Relaxed structures from a DFT study of an N dangling bond (backed by three Ga) near the interface of HfO2 on GaN(0001)

They can include metastable forms and reference structures, such as a clean host or a free molecule. Learned potentials proposed many of the starting structures, and made any amorphous part.

A reaction's end (Ga75H5Hf36N75O73, net moment 1 μB), relaxed in r2SCAN:
264
Lattice="11.4785 0 0 -0.4415 11.47 0 0.3635 -0.1144 23.3649" pbc="T T T"
N 6.725 0.421 0.073
N 8.939 2.606 0.095
N 5.773 3.382 0.077
N 2.564 3.98 0.115
N 10.978 4.723 0.142
N 4.893 6.378 0.108
N 1.838 7.029 0.137
N 10.259 7.868 0.083
N 1.003 10.253 0.104
N 0.575 1.599 0.174
N 6.999 8.632 0.196
N 4.169 9.347 0.201
N 8.011 5.641 0.264
N 3.667 0.982 0.354
N 9.32 10.918 0.53
Ga 4.368 4.571 0.719
Ga 0.559 8.433 0.697
Ga 8.817 9.057 0.684
Ga 8.459 0.867 0.827
Ga 10.726 2.915 0.816
Ga 7.541 3.796 0.781
Ga 1.26 5.267 0.799
Ga 9.838 6.108 0.819
Ga 5.844 10.079 0.832
Ga 2.805 10.596 0.757
Ga 5.393 1.629 0.861
Ga 2.248 2.207 0.896
Ga 6.627 6.859 0.938
Ga 3.559 7.609 0.88
Ga -0.312 11.395 0.984
N 4.443 4.58 2.719
N 0.516 8.399 2.702
N 8.884 9.137 2.717
N 8.457 0.779 2.786
N 5.378 1.546 2.797
N 2.271 2.264 2.831
N 10.677 3.009 2.789
N 7.573 3.825 2.755
N 1.357 5.324 2.762
N 9.778 6.107 2.775
N 6.664 6.863 2.843
N 3.579 7.625 2.81
N 5.827 9.982 2.79
N 2.734 10.671 2.752
N -0.36 11.426 2.891
Ga 6.701 0.277 3.437
Ga 3.61 0.983 3.404
Ga 8.902 2.553 3.421
Ga 5.795 3.34 3.393
Ga 2.697 4.066 3.402
Ga 11.085 4.808 3.411
Ga 8.02 5.598 3.427
Ga 4.888 6.339 3.426
Ga 1.799 7.111 3.395
Ga 10.229 7.9 3.378
Ga 7.13 8.673 3.405
Ga 4.059 9.422 3.4
Ga 0.989 10.143 3.425
Ga 9.315 10.919 3.402
Ga 0.507 1.758 3.466
N 5.805 3.315 5.349
N 6.7 0.243 5.377
N 3.603 0.994 5.357
N 0.498 1.768 5.406
N 8.9 2.536 5.381
N 2.705 4.07 5.362
N 11.091 4.824 5.376
N 8.012 5.6 5.379
N 4.911 6.36 5.373
N 1.814 7.117 5.361
N 10.217 7.891 5.351
N 7.133 8.655 5.364
N 4.048 9.409 5.359
N 0.956 10.162 5.38
N 9.326 10.931 5.362
Ga 11.536 -0.029 5.996
Ga 8.464 0.742 6.012
Ga 5.371 1.518 5.972
Ga 2.277 2.274 5.983
Ga 10.66 3.049 6.038
Ga 7.573 3.812 5.998
Ga 4.475 4.579 5.99
Ga 1.376 5.337 6.008
Ga 9.78 6.112 6.011
Ga 6.679 6.878 6.007
Ga 3.581 7.633 5.998
Ga 0.494 8.386 6.017
Ga 8.893 9.156 6.02
Ga 5.809 9.923 6.003
Ga 2.725 10.679 5.996
N 5.383 1.499 7.911
N 2.279 2.274 7.928
N 7.583 3.804 7.949
N 4.487 4.578 7.933
N 2.717 10.68 7.944
N 11.534 -0.012 7.951
N 8.466 0.727 7.967
N 10.669 3.053 8.01
N 1.378 5.338 7.977
N 9.774 6.108 7.975
N 6.674 6.881 7.969
N 3.577 7.631 7.962
N 0.484 8.386 7.977
N 8.89 9.161 7.981
N 5.802 9.915 7.952
Ga 3.618 1.005 8.537
Ga 5.804 3.28 8.533
Ga 2.727 4.053 8.547
Ga 6.69 0.221 8.586
Ga 0.531 1.754 8.597
Ga 8.89 2.508 8.585
Ga 11.092 4.853 8.641
Ga 7.999 5.601 8.584
Ga 4.904 6.361 8.596
Ga 1.817 7.125 8.61
Ga 10.192 7.887 8.648
Ga 7.125 8.667 8.64
Ga 4.043 9.413 8.596
Ga 0.939 10.187 8.563
Ga 9.352 10.932 8.642
N 6.697 0.205 10.532
N 3.641 1.011 10.46
N 5.809 3.261 10.457
N 2.762 4.041 10.484
N 7.974 5.591 10.533
N 0.932 10.201 10.498
N 0.562 1.768 10.572
N 8.889 2.485 10.556
N 4.876 6.361 10.564
N 1.794 7.122 10.595
N 10.18 7.885 10.608
N 7.113 8.683 10.595
N 4.028 9.42 10.552
N 9.374 10.937 10.609
N 11.1 4.862 10.654
Ga 2.368 2.271 11.127
Ga 10.669 3.033 11.074
Ga 7.543 3.787 11.05
Ga 4.524 4.533 11.124
Ga 1.466 5.282 11.139
Ga 6.665 6.898 11.149
Ga 0.462 8.454 11.122
Ga 2.704 10.721 11.08
Ga 8.437 0.671 11.174
Ga 5.393 1.498 11.156
Ga 3.563 7.661 11.194
Ga 11.576 -0.018 11.257
Ga 9.695 6.123 11.3
Ga 5.766 9.946 11.277
Ga 8.875 9.163 11.355
O 10.592 2.808 12.926
O 7.503 3.67 12.916
O 4.811 4.231 12.947
O 2.07 5.272 12.946
H 8.855 9.252 12.905
O 2.502 11.028 12.862
O 5.369 1.292 12.958
O 2.505 2.391 13.017
O 6.405 6.898 12.99
O 0.619 8.639 12.994
O 0.329 0.084 13.128
O 8.3 0.609 13.099
O 9.226 6.24 13.069
O 3.386 7.874 13.079
O 5.629 9.933 13.136
Hf 8.81 2.47 13.899
Hf 1.53 7.054 13.882
Hf 0.694 1.936 13.98
Hf 6.457 5.103 14.091
Hf 3.923 0.828 14.156
Hf 5.135 8.039 14.187
Hf 3.356 4.356 14.341
Hf 1.231 10.202 14.338
O 4.708 6.035 14.621
Hf 6.882 11.08 14.639
O 11.43 5.988 14.664
O 8.926 4.116 15.043
Hf 9.422 6.2 15.007
O 6.823 9.001 14.967
O 1.891 0.82 15.149
O 1.481 3.421 15.182
O 3.087 10.449 15.165
O 10.455 1.849 15.357
O 3.986 2.538 15.442
O 2.412 5.928 15.416
O 5.565 0.398 15.541
O 7.754 1.714 15.525
O 1.447 8.287 15.471
O 7.427 6.339 15.584
O 6.029 4.102 15.779
O -0.142 10.181 15.804
O 8.552 10.726 15.864
O 4.294 8.379 16.117
O 9.698 7.95 16.219
Hf 0.689 4.956 16.309
Hf 10.705 0.187 16.677
Hf 6.009 2.229 16.696
Hf 7.835 8.835 16.652
O 9.966 5.273 16.839
Hf 9.352 3.145 16.893
Hf 4.196 10.395 16.853
Hf 2.53 2.212 17.01
Hf 2.985 7.12 17.002
O 6.25 10.178 17.109
Hf 0 8.601 17.177
O 2.433 4.343 17.326
O 4.644 5.855 17.314
Hf 6.667 5.47 17.427
O 0.843 1.238 17.519
O 0.713 6.594 17.505
O 7.529 3.454 17.593
O 11.365 3.627 17.596
O 3.532 0.504 17.715
O 6.89 7.517 17.918
O 2.057 8.897 17.863
O 9.798 1.452 18.034
O 4.414 2.815 18.097
O 10.63 10.207 18.188
O 6.102 0.909 18.331
O 8.219 9.576 18.664
Hf 3.804 4.706 18.803
Hf 10.383 5.63 18.837
O 8.409 5.807 18.801
O 4.442 9.812 18.831
O 3.049 6.696 19.07
O 10.424 7.658 19.113
Hf 6.396 10.566 19.142
Hf 11.536 2.293 19.174
O 2.101 2.821 19.337
O 5.849 4.844 19.252
Hf 4.331 1.125 19.622
O 10.065 3.743 19.632
Hf 7.937 7.6 19.714
Hf 2.87 8.909 19.709
Hf 9.661 10.507 19.963
O 11.533 0.541 20.187
O 8.33 0.205 20.343
O 6.459 8.932 20.441
O 2.417 10.71 20.377
O 5.714 0.048 20.734
O 5.546 2.501 20.689
O 1.306 5.132 20.812
O 1.366 7.897 20.842
O 3.876 4.692 20.955
O 9.054 8.774 21.007
O 10.029 5.922 21.059
O 4.015 7.903 21.111
Hf 6.141 4.415 21.162
O 6.897 6.461 21.167
O 11.207 9.861 21.209
O 2.948 1.502 21.299
O 11.622 2.818 21.291
O 7.925 3.426 21.268
Hf 10.853 7.84 21.285
Hf 2.635 6.429 21.434
Hf 7.088 1.339 21.476
Hf 2.091 3.344 21.453
Hf 1.472 -0.071 21.589
Hf 9.975 3.95 21.661
H 10.12 0.585 21.822
Hf 5.788 8.024 22.047
H 10.071 -0.022 22.288
H 8.269 5.765 22.638
H 3.984 0.974 22.701

A reaction's end (Ga75H5Hf36N75O73, net moment 1 μB), relaxed in r2SCAN:
264
Lattice="11.4785 0 0 -0.4415 11.47 0 0.3635 -0.1144 23.3649" pbc="T T T"
N 6.674 0.335 0.108
N 2.564 3.946 0.087
N 10.948 4.713 0.149
N 4.872 6.382 0.122
N 1.816 7.011 0.108
N 10.236 7.854 0.095
N 0.976 10.248 0.084
N 0.555 1.568 0.157
N 6.975 8.617 0.206
N 4.131 9.318 0.214
N 8.9 2.469 0.273
N 7.996 5.64 0.324
N 9.301 10.881 0.345
N 3.666 0.963 0.353
Ga 4.388 4.556 0.658
Ga 0.548 8.42 0.707
Ga 8.789 9.038 0.75
Ga 10.746 2.894 0.817
Ga 7.534 3.806 0.811
Ga 1.267 5.252 0.787
Ga 2.772 10.579 0.762
Ga 8.413 0.689 0.896
Ga 5.389 1.617 0.873
Ga 2.239 2.18 0.891
Ga 9.813 6.104 0.868
Ga 3.518 7.576 0.897
Ga 5.796 10.011 0.885
Ga 6.609 6.854 0.958
Ga -0.356 11.356 0.978
N 4.444 4.545 2.677
N 1.347 5.295 2.745
N 0.5 8.375 2.702
N 8.865 9.106 2.739
N 8.443 0.717 2.812
N 5.371 1.524 2.796
N 2.253 2.236 2.818
N 10.661 2.979 2.771
N 7.57 3.791 2.761
N 9.773 6.08 2.799
N 3.557 7.595 2.819
N 5.803 9.943 2.823
N 2.715 10.647 2.752
N 6.651 6.836 2.861
N -0.393 11.395 2.875
Ga 3.595 0.959 3.406
Ga 8.891 2.509 3.43
Ga 5.785 3.318 3.402
Ga 2.697 4.04 3.387
Ga 11.081 4.776 3.421
Ga 8.008 5.571 3.447
Ga 4.873 6.305 3.425
Ga 1.78 7.082 3.407
Ga 10.217 7.876 3.402
Ga 7.116 8.638 3.442
Ga 4.03 9.39 3.42
Ga 0.969 10.122 3.429
Ga 9.305 10.873 3.444
Ga 6.678 0.24 3.464
Ga 0.491 1.725 3.465
N 2.7 4.047 5.348
N 6.688 0.218 5.392
N 3.594 0.972 5.355
N 0.488 1.743 5.401
N 8.893 2.506 5.382
N 5.798 3.292 5.351
N 11.086 4.795 5.378
N 8.006 5.575 5.391
N 4.901 6.334 5.372
N 1.8 7.092 5.366
N 10.208 7.868 5.365
N 7.123 8.63 5.389
N 4.034 9.383 5.371
N 0.943 10.14 5.381
N 9.32 10.902 5.387
Ga 8.454 0.717 6.027
Ga 5.361 1.497 5.979
Ga 2.269 2.255 5.98
Ga 10.653 3.024 6.044
Ga 7.567 3.787 6.005
Ga 4.465 4.556 5.993
Ga 1.372 5.311 6.012
Ga 9.776 6.086 6.022
Ga 6.667 6.85 6.02
Ga 3.57 7.606 6.006
Ga 0.486 8.363 6.029
Ga 8.884 9.127 6.045
Ga 5.795 9.898 6.019
Ga 2.712 10.657 6
Ga 11.088 11.419 6.01
N 5.379 1.483 7.914
N 2.273 2.259 7.927
N 4.481 4.561 7.934
N 2.709 10.661 7.945
N 11.529 -0.028 7.962
N 8.46 0.708 7.978
N 10.663 3.037 8.015
N 7.579 3.785 7.955
N 1.376 5.32 7.98
N 9.772 6.09 7.985
N 6.669 6.862 7.981
N 3.571 7.612 7.969
N 0.477 8.369 7.988
N 8.885 9.142 8
N 5.795 9.898 7.964
Ga 3.613 0.985 8.527
Ga 5.797 3.265 8.533
Ga 6.684 0.203 8.592
Ga 0.526 1.741 8.597
Ga 8.885 2.489 8.589
Ga 2.724 4.039 8.551
Ga 11.092 4.838 8.649
Ga 7.998 5.583 8.589
Ga 4.898 6.342 8.6
Ga 1.812 7.107 8.616
Ga 7.119 8.651 8.649
Ga 4.037 9.396 8.601
Ga 0.934 10.169 8.568
Ga 10.187 7.867 8.662
Ga 9.346 10.915 8.652
N 3.645 0.991 10.447
N 6.696 0.193 10.54
N 5.806 3.249 10.457
N 2.768 4.03 10.49
N 7.979 5.578 10.541
N 0.93 10.188 10.504
N 0.56 1.76 10.575
N 8.887 2.469 10.563
N 4.878 6.349 10.569
N 1.796 7.111 10.604
N 10.176 7.87 10.627
N 7.111 8.676 10.606
N 4.029 9.41 10.558
N 9.371 10.924 10.621
N 11.107 4.857 10.668
Ga 7.541 3.773 11.04
Ga 5.392 1.488 11.145
Ga 2.375 2.252 11.098
Ga 10.665 3.029 11.063
Ga 4.529 4.525 11.133
Ga 6.666 6.887 11.138
Ga 0.461 8.439 11.122
Ga 2.703 10.709 11.076
Ga 11.574 -0.027 11.246
Ga 8.434 0.658 11.181
Ga 1.477 5.272 11.157
Ga 3.566 7.65 11.189
Ga 9.696 6.109 11.313
Ga 5.764 9.938 11.283
Ga 8.872 9.152 11.366
O 10.58 2.838 12.922
O 7.509 3.662 12.906
O 2.155 5.293 12.948
H 8.855 9.246 12.917
O 2.51 11.025 12.862
O 5.368 1.309 12.951
O 2.541 2.33 12.983
O 4.869 4.259 12.96
O 6.429 6.9 12.985
O 0.628 8.643 12.998
O 0.34 0.103 13.119
O 8.291 0.601 13.12
O 9.204 6.224 13.094
O 3.402 7.884 13.079
O 5.631 9.946 13.151
Hf 0.712 1.976 13.919
Hf 8.806 2.456 13.885
Hf 1.564 7.062 13.873
Hf 3.91 0.88 14.129
Hf 6.535 5.128 14.078
Hf 5.149 8.046 14.174
Hf 1.215 10.216 14.302
Hf 3.444 4.404 14.371
O 11.47 5.974 14.64
O 4.777 6.064 14.646
Hf 6.88 11.057 14.664
O 6.852 8.971 14.944
O 8.878 4.136 15.031
Hf 9.481 6.158 15.008
O 1.563 3.492 15.055
O 1.818 0.886 15.186
O 3.033 10.529 15.179
O 10.433 1.841 15.302
O 2.458 5.973 15.427
O 5.565 0.437 15.521
O 3.983 2.555 15.463
O 1.468 8.309 15.466
O 7.779 1.734 15.556
O 7.488 6.375 15.628
O 11.293 10.171 15.739
O 6.031 4.13 15.771
O 8.548 10.689 15.871
O 4.271 8.435 16.076
Hf 0.757 4.923 16.288
O 9.718 7.879 16.287
Hf 10.713 0.193 16.616
Hf 7.834 8.778 16.635
Hf 6.02 2.263 16.67
O 10.13 5.131 16.825
Hf 4.175 10.447 16.811
Hf 9.392 3.126 16.853
Hf 2.389 2.222 16.966
Hf 2.976 7.191 16.994
O 6.235 10.195 17.036
Hf 0.02 8.668 17.168
O 0.158 3.272 17.252
O 2.478 4.372 17.333
O 4.668 5.952 17.321
Hf 6.684 5.508 17.41
O 0.687 6.607 17.476
O 0.894 0.985 17.617
O 7.572 3.494 17.586
O 3.538 0.568 17.686
O 6.795 7.569 17.934
O 2.029 8.934 17.866
O 9.808 1.476 18.028
O 4.498 2.882 18.101
O 10.552 10.26 18.12
O 6.079 0.89 18.329
O 8.147 9.57 18.638
O 8.435 5.954 18.661
Hf 10.402 5.954 18.695
Hf 3.882 4.771 18.759
O 4.412 9.766 18.763
Hf 11.579 2.238 19.088
O 2.976 6.708 19.073
O 10.588 7.924 19.066
Hf 6.325 10.516 19.072
O 2.184 2.675 19.255
O 5.914 4.898 19.284
O 10.496 4.027 19.39
Hf 4.289 1.276 19.502
Hf 2.831 8.974 19.721
Hf 7.826 7.633 19.755
Hf 9.611 10.501 19.885
O 11.356 0.581 20.25
O 2.256 10.738 20.33
O 8.278 0.123 20.398
O 6.372 8.935 20.461
O 5.748 2.522 20.638
O 5.557 -0.015 20.7
O 3.656 4.71 20.842
O 1.315 7.956 20.824
O 9.971 6.171 20.857
O 8.999 8.8 20.962
Hf 6.526 4.353 21.127
O 1.038 5.163 21.091
O 3.944 7.931 21.136
O 0.26 2.768 21.212
O 6.904 6.471 21.203
O 3.022 1.515 21.317
O 8.379 3.728 21.301
Hf 10.834 7.972 21.329
O 11.086 9.971 21.291
Hf 2.201 3.335 21.423
Hf 2.541 6.453 21.374
Hf 6.922 1.072 21.495
Hf 10.467 4.314 21.454
Hf 1.39 0.016 21.594
Hf 5.714 8.005 22.09
H 9.227 2.303 22.619
H 3.969 0.948 22.699
H 8.309 5.701 22.684
H 9.734 10.776 22.695
N 6.195 3.245 23.356
